Relaxed structures: Pm-3m SrTl(110) on P-4m2 InGaP2(100) [zincblende (110)]

3 cells of SrTl(110) on 3 of InGaP2(100), with [1-11] along [011]; the film is strained by +0.1% and −1.2% in the plane and +0.3% along its normal. The learned potential PET-MAD placed the film on the substrate, for up to three pairs of terminations. DFT then relaxed up to 6 Å on each side of the interface, with the rest of the substrate held and the rest of the film rigid, and the same atoms of each slab alone.

The interface (18 Ga, 18 In, 36 P, 15 Sr and 15 Tl atoms), relaxed in r2SCAN+rVV10:
102
Lattice="3.9847 5.7092 0 -7.9693 5.7092 0 0 0 50.4" pbc="T T F"
P -0.005 1.449 7.125
P -3.989 7.159 7.125
P -0.005 7.159 7.125
Ga -1.996 2.497 7.819
Ga -5.981 8.206 7.819
Ga -1.996 8.206 7.819
In 0.002 0.016 9.262
In -3.983 5.725 9.262
In 0.002 5.725 9.262
P -1.992 4.179 9.437
P 1.992 4.179 9.437
P -1.992 9.888 9.437
P 0.002 1.523 11.346
P -3.983 7.232 11.346
P 0.002 7.232 11.346
Ga -1.99 2.837 11.41
Ga -5.975 8.547 11.41
Ga -1.99 8.547 11.41
In 0 0 13.369
P -1.992 4.161 13.369
P 1.992 4.161 13.369
In -3.985 5.709 13.369
In 0 5.709 13.369
P -1.992 9.87 13.369
P 0 1.548 15.361
Ga -1.992 2.855 15.361
Ga 1.992 2.855 15.361
P -3.985 7.257 15.361
P 0 7.257 15.361
Ga -1.992 8.564 15.361
In 0 0 17.354
P -1.992 4.161 17.354
P 1.992 4.161 17.354
In -3.985 5.709 17.354
In 0 5.709 17.354
P -1.992 9.87 17.354
P 0 1.548 19.346
Ga -1.992 2.855 19.346
Ga 1.992 2.855 19.346
P -3.985 7.257 19.346
P 0 7.257 19.346
Ga -1.992 8.564 19.346
In 0 0 21.338
P -1.992 4.161 21.338
P 1.992 4.161 21.338
In -3.985 5.709 21.338
In 0 5.709 21.338
P -1.992 9.87 21.338
P 0 1.548 23.331
Ga -1.992 2.855 23.331
Ga 1.992 2.855 23.331
P -3.985 7.257 23.331
P 0 7.257 23.331
Ga -1.992 8.564 23.331
P -2.015 4.151 25.297
P 1.978 4.155 25.319
In -0.03 5.704 25.335
P -1.963 9.887 25.319
In -3.975 11.383 25.305
In -3.97 5.753 25.357
Ga -1.992 2.749 27.198
P 0 1.49 27.291
Ga 1.942 2.876 27.324
P -0.067 7.258 27.333
P -3.952 7.344 27.358
Ga -1.985 8.698 27.379
P -1.894 3.833 29.232
In -3.641 5.657 29.215
P 1.931 4.067 29.357
P -5.96 4.399 29.383
In -0.171 5.719 29.367
In 3.794 5.839 29.437
Sr -3.994 3.08 31.326
Sr -5.516 7.238 31.267
Tl -0.749 2.31 31.606
Tl -2.253 6.349 31.806
Sr 1.443 5.076 32.049
Tl -3.12 9.68 32.054
Tl -4.648 5.026 34.284
Sr 0.064 0.388 34.636
Sr -1.339 4.147 34.557
Tl 0.679 7.077 34.606
Tl 2.027 3.164 34.697
Sr -2.667 7.879 34.707
Tl -0.666 2.229 37.484
Sr -3.986 3.18 37.484
Sr 1.327 5.083 37.484
Tl -1.994 6.035 37.484
Sr -5.315 6.986 37.484
Tl -3.322 9.841 37.484
Sr -0.005 0.322 40.287
Sr -1.333 4.128 40.287
Sr -2.661 7.934 40.287
Tl 1.993 3.177 40.495
Tl -4.648 5.08 40.495
Tl 0.665 6.983 40.495
Tl -0.666 2.227 43.06
Tl -1.994 6.033 43.06
Tl -3.323 9.839 43.06
Sr -3.986 3.175 43.323
Sr 1.327 5.078 43.323
Sr -5.314 6.981 43.323

The strained slab of Pm-3m SrTl(110) alone (15 Sr and 15 Tl atoms), relaxed in r2SCAN+rVV10:
30
Lattice="3.9847 5.7092 0 -7.9693 5.7092 0 0 0 25.6" pbc="T T F"
Sr -3.98 3.184 6.978
Sr 1.332 5.087 6.979
Sr -5.308 6.99 6.978
Tl -0.66 2.232 7.156
Tl -1.988 6.039 7.156
Tl -3.316 9.846 7.156
Tl 1.994 3.184 9.758
Tl -4.647 5.088 9.757
Tl 0.665 6.99 9.757
Sr 0.001 0.33 9.962
Sr -1.327 4.136 9.962
Sr -2.655 7.943 9.961
Tl -0.663 2.235 12.8
Sr -3.984 3.186 12.8
Sr 1.329 5.089 12.8
Tl -1.991 6.041 12.8
Sr -5.312 6.992 12.8
Tl -3.32 9.847 12.8
Sr -0.002 0.328 15.603
Sr -1.33 4.134 15.603
Sr -2.658 7.94 15.603
Tl 1.996 3.183 15.811
Tl -4.645 5.086 15.811
Tl 0.668 6.989 15.811
Tl -0.664 2.233 18.376
Tl -1.992 6.039 18.376
Tl -3.32 9.845 18.376
Sr -3.984 3.181 18.639
Sr 1.329 5.084 18.639
Sr -5.312 6.987 18.639

The interface (18 Ga, 18 In, 36 P, 15 Sr and 15 Tl atoms), relaxed in r2SCAN+rVV10:
102
Lattice="3.9847 5.7092 0 -7.9693 5.7092 0 0 0 50.4" pbc="T T F"
P -1.998 3.951 7.178
P 1.987 3.951 7.178
P -1.998 9.66 7.178
In -3.991 5.305 7.745
In -0.006 5.305 7.745
In -3.991 11.014 7.745
P 0.001 1.534 9.318
Ga -1.99 2.845 9.289
P -3.984 7.243 9.318
P 0.001 7.243 9.318
Ga -5.975 8.554 9.289
Ga -1.99 8.554 9.289
P -1.993 4.134 11.318
P 1.992 4.134 11.318
P -1.993 9.843 11.318
In -3.984 5.697 11.35
In 0.001 5.697 11.35
In -3.984 11.406 11.35
P 0 1.548 13.319
Ga -1.992 2.855 13.319
Ga 1.992 2.855 13.319
P -3.985 7.257 13.319
P 0 7.257 13.319
Ga -1.992 8.564 13.319
In 0 0 15.311
P -1.992 4.161 15.311
P 1.992 4.161 15.311
In -3.985 5.709 15.311
In 0 5.709 15.311
P -1.992 9.87 15.311
P 0 1.548 17.304
Ga -1.992 2.855 17.304
Ga 1.992 2.855 17.304
P -3.985 7.257 17.304
P 0 7.257 17.304
Ga -1.992 8.564 17.304
In 0 0 19.296
P -1.992 4.161 19.296
P 1.992 4.161 19.296
In -3.985 5.709 19.296
In 0 5.709 19.296
P -1.992 9.87 19.296
P 0 1.548 21.288
Ga -1.992 2.855 21.288
Ga 1.992 2.855 21.288
P -3.985 7.257 21.288
P 0 7.257 21.288
Ga -1.992 8.564 21.288
In 0 0 23.281
P -1.992 4.161 23.281
P 1.992 4.161 23.281
In -3.985 5.709 23.281
In 0 5.709 23.281
P -1.992 9.87 23.281
Ga 1.991 2.859 25.25
Ga -2.009 8.512 25.207
P 0.002 1.561 25.279
Ga -1.986 2.86 25.278
P -4.004 7.215 25.311
P 0.004 7.247 25.305
P -2.051 9.823 27.133
P 1.989 4.244 27.174
In 0.04 0.062 27.309
P -1.963 4.126 27.305
In -4.017 5.625 27.308
In -0.042 5.785 27.386
Ga -2.228 8.562 29.103
Ga -5.839 8.756 29.171
Ga -1.819 2.857 29.33
P -4.056 7.04 29.413
P -0.117 7.375 29.43
P 0.116 1.401 29.471
Tl -3.506 10.178 31.049
Sr -4.071 4.323 31.099
Sr 1.568 5.941 31.392
Tl -1.799 6.836 31.875
Sr -5.865 7.604 31.889
Tl -1.007 3.544 31.969
Tl 0.474 8.171 34.192
Sr -2.89 9.038 34.408
Tl 1.743 4.17 34.567
Tl -4.817 6.051 34.617
Sr -0.309 1.338 34.667
Sr -1.491 5.262 34.679
Tl -0.889 3.244 37.427
Sr -4.209 4.195 37.427
Sr 1.104 6.098 37.427
Tl -2.217 7.05 37.427
Sr -5.537 8.002 37.427
Tl -3.545 10.856 37.427
Sr -0.227 1.337 40.23
Sr -1.556 5.143 40.23
Sr -2.884 8.95 40.23
Tl 1.771 4.192 40.438
Tl -4.87 6.096 40.438
Tl 0.442 7.999 40.438
Tl -0.889 3.242 43.003
Tl -2.217 7.048 43.003
Tl -3.545 10.854 43.003
Sr -4.209 4.19 43.266
Sr 1.104 6.093 43.266
Sr -5.537 7.996 43.266
